Relaxed structures: Fm-3m Rh(111) on Fd-3m YPt2(111)

4 cells of Rh(111) on 1 of YPt2(111), with [01-1] along [10-1]; the film is strained by +0.6% and +0.6% in the plane and −0.1% along its normal. The learned potential PET-MAD placed the film on the substrate, for up to three pairs of terminations. DFT then relaxed up to 6 Å on each side of the interface, with the rest of the substrate held and the rest of the film rigid, and the same atoms of each slab alone.

The interface (Pt12Rh24Y6), relaxed in r2SCAN+rVV10:
42
Lattice="5.3971 0 0 -2.6986 4.674 0 0 0 38.4" pbc="T T F"
Pt 1.375 2.329 7.149
Pt 4.025 2.327 7.147
Pt 2.698 0.035 7.154
Y 0.002 0.003 8.258
Pt -0.001 3.114 9.273
Y 2.7 1.558 9.727
Pt 0 1.558 11.427
Pt -1.349 3.895 11.427
Pt 1.349 3.895 11.427
Y 2.699 1.558 13.079
Pt 5.392 0.003 13.594
Y -0.011 3.122 14.201
Pt 1.353 0.795 15.774
Pt 4.02 0.792 15.782
Pt 2.689 3.103 15.773
Y -0.01 3.121 17.581
Pt 2.673 1.571 18.08
Y 5.384 0.007 18.239
Rh 2.686 0.004 20.284
Rh 1.344 2.336 20.302
Rh 4.034 2.34 20.286
Rh 5.388 0.001 20.673
Rh -0.024 3.126 22.509
Rh 3.995 0.805 22.637
Rh 1.361 0.806 22.651
Rh 2.678 3.086 22.652
Rh -0.018 1.571 24.778
Rh 2.682 1.564 24.811
Rh -1.364 3.9 24.785
Rh 1.326 3.898 24.778
Rh 2.677 0.009 26.975
Rh 5.376 0.009 26.975
Rh 1.328 2.346 26.975
Rh 4.027 2.346 26.975
Rh 1.33 0.784 29.135
Rh 4.029 0.784 29.135
Rh -0.019 3.121 29.135
Rh 2.679 3.121 29.135
Rh -0.018 1.565 31.265
Rh 2.68 1.565 31.265
Rh -1.368 3.902 31.265
Rh 1.331 3.902 31.265

The strained slab of Fm-3m Rh(111) alone (Rh24), relaxed in r2SCAN+rVV10:
24
Lattice="5.3971 0 0 -2.6986 4.674 0 0 0 24" pbc="T T F"
Rh 2.664 0.015 6.613
Rh 5.363 0.015 6.612
Rh 1.314 2.352 6.612
Rh 4.013 2.351 6.612
Rh 1.312 0.794 8.742
Rh 4.011 0.795 8.742
Rh -0.038 3.131 8.742
Rh 2.661 3.131 8.742
Rh -0.037 1.575 10.901
Rh 2.662 1.575 10.901
Rh -1.386 3.911 10.9
Rh 1.312 3.912 10.901
Rh 2.663 0.018 13.098
Rh 5.361 0.018 13.098
Rh 1.313 2.355 13.098
Rh 4.012 2.355 13.098
Rh 1.315 0.793 15.258
Rh 4.014 0.793 15.258
Rh -0.034 3.13 15.258
Rh 2.665 3.13 15.258
Rh -0.033 1.574 17.388
Rh 2.666 1.574 17.388
Rh -1.382 3.911 17.388
Rh 1.316 3.911 17.388

The interface (Pt12Rh24Y6), relaxed in r2SCAN+rVV10:
42
Lattice="5.3971 0 0 -2.6986 4.674 0 0 0 38.4" pbc="T T F"
Y 0.006 0 7.012
Pt -0.008 3.107 7.362
Y 2.701 1.556 8.149
Pt 0.004 1.564 9.649
Pt -1.351 3.888 9.643
Pt 1.34 3.899 9.644
Y 2.7 1.56 11.379
Pt 0 0 11.843
Y 0 3.116 12.394
Pt 1.353 0.779 14.024
Pt 4.058 0.776 14.04
Pt 2.709 3.121 14.029
Y 0.005 3.117 15.695
Pt 2.692 1.563 16.199
Y -0.002 0.003 17.224
Pt -1.334 2.351 18.349
Pt -0.003 4.657 18.349
Pt 1.326 2.352 18.357
Rh 1.344 0.772 20.591
Rh 4.06 0.774 20.595
Rh 0.003 3.116 20.57
Rh 2.703 3.127 20.591
Rh -0.006 1.562 22.744
Rh -1.359 3.902 22.741
Rh 1.344 3.901 22.744
Rh 2.695 1.562 22.76
Rh -0.001 0.003 24.924
Rh 2.696 0.005 24.917
Rh 1.348 2.34 24.916
Rh 4.044 2.34 24.917
Rh 1.346 0.783 27.108
Rh 4.045 0.783 27.108
Rh -0.003 3.12 27.108
Rh 2.696 3.12 27.108
Rh -0.001 1.558 29.268
Rh 2.697 1.558 29.268
Rh -1.35 3.895 29.268
Rh 1.348 3.895 29.268
Rh 0 0.002 31.398
Rh 2.698 0.002 31.398
Rh -1.349 2.339 31.398
Rh 1.349 2.339 31.398
